Relaxed structures from a DFT study of Re on Si's site in Si (Fd-3m)

They can include metastable forms, forms that only their symmetry keeps from distorting, and reference structures, such as a clean host or a free molecule. Many lattices were held, and may come from another functional. Learned potentials proposed many of the starting structures, and made any amorphous part.

A supercell with the defect (1 Re and 215 Si atoms, charge -1), relaxed in r2SCAN:
216
Lattice="16.3327 0 0 0 0 16.3327 0 -16.3327 0" pbc="T T T"
Si 0.679 -15.654 0.678
Si 6.126 -15.652 0.683
Si 11.569 -15.652 0.68
Si 3.401 -12.932 0.68
Si 8.847 -12.931 0.68
Si 14.29 -12.931 0.68
Si 0.68 -10.207 0.683
Si 6.124 -10.209 0.68
Si 11.569 -10.209 0.68
Si 3.402 -7.486 0.68
Si 8.847 -7.486 0.68
Si 14.291 -7.488 0.683
Si 0.68 -4.764 0.68
Si 6.124 -4.764 0.68
Si 11.57 -4.763 0.68
Si 3.402 -2.043 0.68
Si 8.844 -2.042 0.683
Si 14.292 -2.041 0.678
Si 4.763 -14.291 2.041
Si 10.209 -14.291 2.042
Si 15.652 -14.292 2.041
Si 2.041 -11.569 2.041
Si 7.486 -11.569 2.042
Si 12.93 -11.569 2.042
Si 4.763 -8.847 2.042
Si 10.209 -8.847 2.041
Si 15.652 -8.847 2.041
Si 2.041 -6.124 2.042
Si 7.486 -6.124 2.041
Si 12.931 -6.124 2.041
Si 4.764 -3.402 2.042
Si 10.208 -3.402 2.041
Si 15.652 -3.402 2.041
Si 2.041 -0.681 2.041
Si 7.486 -0.681 2.041
Si 12.931 -0.681 2.041
Si 3.402 -15.652 3.403
Si 8.845 -15.652 3.401
Si 14.292 -15.654 3.405
Si 0.68 -12.931 3.403
Si 6.124 -12.931 3.404
Si 11.57 -12.932 3.405
Si 3.402 -10.209 3.404
Si 8.847 -10.209 3.404
Si 14.291 -10.206 3.401
Si 0.68 -7.488 3.401
Si 6.124 -7.486 3.404
Si 11.569 -7.486 3.404
Si 3.401 -4.763 3.404
Si 8.847 -4.764 3.404
Si 14.29 -4.764 3.403
Si 0.679 -2.041 3.405
Si 6.127 -2.041 3.401
Si 11.569 -2.043 3.403
Si 2.039 -14.294 4.766
Si 7.486 -14.291 4.764
Si 12.931 -14.292 4.767
Si 4.762 -11.571 4.765
Si 10.209 -11.57 4.765
Si 15.651 -11.565 4.76
Si 2.041 -8.847 4.764
Si 7.486 -8.847 4.764
Si 12.931 -8.847 4.764
Si 4.763 -6.124 4.765
Si 10.21 -6.123 4.765
Si 15.652 -6.128 4.76
Si 2.041 -3.402 4.767
Si 7.485 -3.402 4.764
Si 12.933 -3.4 4.766
Si 4.768 -0.681 4.759
Si 10.205 -0.68 4.76
Si 15.653 -0.68 4.769
Si 0.68 -15.652 6.13
Si 6.124 -15.652 6.125
Si 11.565 -15.658 6.122
Si 3.4 -12.933 6.127
Si 8.848 -12.932 6.127
Si 14.296 -12.926 6.121
Si 0.681 -10.209 6.125
Si 6.124 -10.209 6.126
Si 11.57 -10.21 6.127
Si 3.401 -7.485 6.127
Si 8.847 -7.486 6.126
Si 14.29 -7.486 6.126
Si 0.675 -4.768 6.122
Si 6.123 -4.763 6.127
Si 11.571 -4.762 6.128
Si 3.407 -2.037 6.121
Si 8.847 -2.043 6.126
Si 14.291 -2.042 6.129
Si 4.762 -14.294 7.489
Si 10.211 -14.292 7.486
Si 15.649 -14.288 7.483
Si 2.039 -11.571 7.489
Si 7.486 -11.569 7.486
Si 12.931 -11.572 7.486
Si 4.763 -8.846 7.486
Si 10.209 -8.847 7.486
Si 15.652 -8.847 7.486
Si 2.041 -6.122 7.486
Si 7.485 -6.124 7.486
Si 12.933 -6.122 7.489
Si 4.761 -3.402 7.486
Si 10.21 -3.4 7.489
Si 15.654 -3.402 7.484
Si 2.045 -0.683 7.483
Si 7.486 -0.681 7.486
Si 12.93 -0.679 7.484
Si 3.398 -15.652 8.847
Si 8.849 -15.654 8.848
Si 0.681 -12.935 8.847
Si 6.124 -12.931 8.847
Si 3.402 -10.209 8.847
Si 8.845 -10.207 8.847
Si 14.292 -10.21 8.848
Si 0.679 -7.484 8.848
Si 6.126 -7.488 8.847
Si 11.569 -7.486 8.847
Si 8.847 -4.764 8.847
Si 14.29 -4.759 8.847
Si 6.122 -2.041 8.848
Si 11.574 -2.043 8.847
Si 14.305 -15.662 8.857
Si 11.565 -12.927 8.852
Si 3.405 -4.767 8.852
Si 0.671 -2.028 8.857
Si 2.045 -14.288 10.211
Si 7.486 -14.291 10.208
Si 12.93 -14.29 10.206
Si 4.768 -11.565 10.209
Si 10.205 -11.565 10.208
Si 15.653 -11.574 10.208
Si 2.041 -8.847 10.208
Si 7.486 -8.847 10.208
Si 12.931 -8.847 10.208
Si 4.767 -6.128 10.208
Si 10.204 -6.129 10.209
Si 15.652 -6.119 10.208
Si 2.043 -3.402 10.206
Si 7.486 -3.402 10.208
Si 12.927 -3.405 10.211
Si 4.759 -0.68 10.208
Si 10.214 -0.68 10.208
Re 15.65 -0.683 10.21
Si 0.671 -15.662 11.555
Si 6.122 -15.654 11.569
Si 11.574 -15.653 11.57
Si 3.407 -12.926 11.564
Si 8.847 -12.931 11.57
Si 14.291 -12.935 11.57
Si 0.679 -10.21 11.568
Si 6.127 -10.206 11.569
Si 11.569 -10.209 11.57
Si 3.402 -7.486 11.57
Si 8.844 -7.488 11.569
Si 14.292 -7.484 11.568
Si 0.68 -4.759 11.57
Si 6.124 -4.764 11.57
Si 11.564 -4.768 11.564
Si 3.398 -2.042 11.57
Si 8.849 -2.041 11.568
Si 14.298 -2.034 11.562
Si 4.761 -14.292 12.929
Si 10.21 -14.294 12.927
Si 15.654 -14.29 12.93
Si 2.041 -11.572 12.929
Si 7.485 -11.569 12.93
Si 12.933 -11.571 12.927
Si 4.764 -8.847 12.93
Si 10.208 -8.846 12.929
Si 15.652 -8.847 12.929
Si 2.038 -6.122 12.927
Si 7.486 -6.124 12.929
Si 12.931 -6.122 12.929
Si 4.762 -3.4 12.927
Si 10.211 -3.402 12.929
Si 15.649 -3.405 12.932
Si 2.043 -0.678 12.93
Si 7.486 -0.68 12.929
Si 12.927 -0.684 12.933
Si 3.405 -15.657 14.295
Si 8.847 -15.652 14.292
Si 14.29 -15.653 14.286
Si 0.675 -12.927 14.295
Si 6.123 -12.932 14.29
Si 11.571 -12.933 14.289
Si 3.401 -10.21 14.29
Si 8.847 -10.209 14.291
Si 14.29 -10.209 14.291
Si 0.68 -7.486 14.291
Si 6.124 -7.486 14.291
Si 11.57 -7.485 14.29
Si 3.4 -4.762 14.289
Si 8.848 -4.763 14.29
Si 14.296 -4.768 14.295
Si 0.68 -2.043 14.286
Si 6.124 -2.043 14.291
Si 11.564 -2.037 14.296
Si 2.041 -14.292 15.649
Si 12.933 -14.295 15.65
Si 2.038 -3.4 15.65
Si 12.931 -3.402 15.649
Si 15.652 -0.68 15.646
Si 7.486 -14.291 15.652
Si 4.763 -11.57 15.651
Si 10.21 -11.571 15.65
Si 15.652 -11.565 15.655
Si 2.041 -8.847 15.651
Si 7.486 -8.847 15.652
Si 12.931 -8.846 15.652
Si 4.762 -6.123 15.65
Si 10.209 -6.124 15.651
Si 15.651 -6.129 15.656
Si 7.486 -3.402 15.652
Si 4.767 -0.68 15.655
Si 10.204 -0.682 15.656
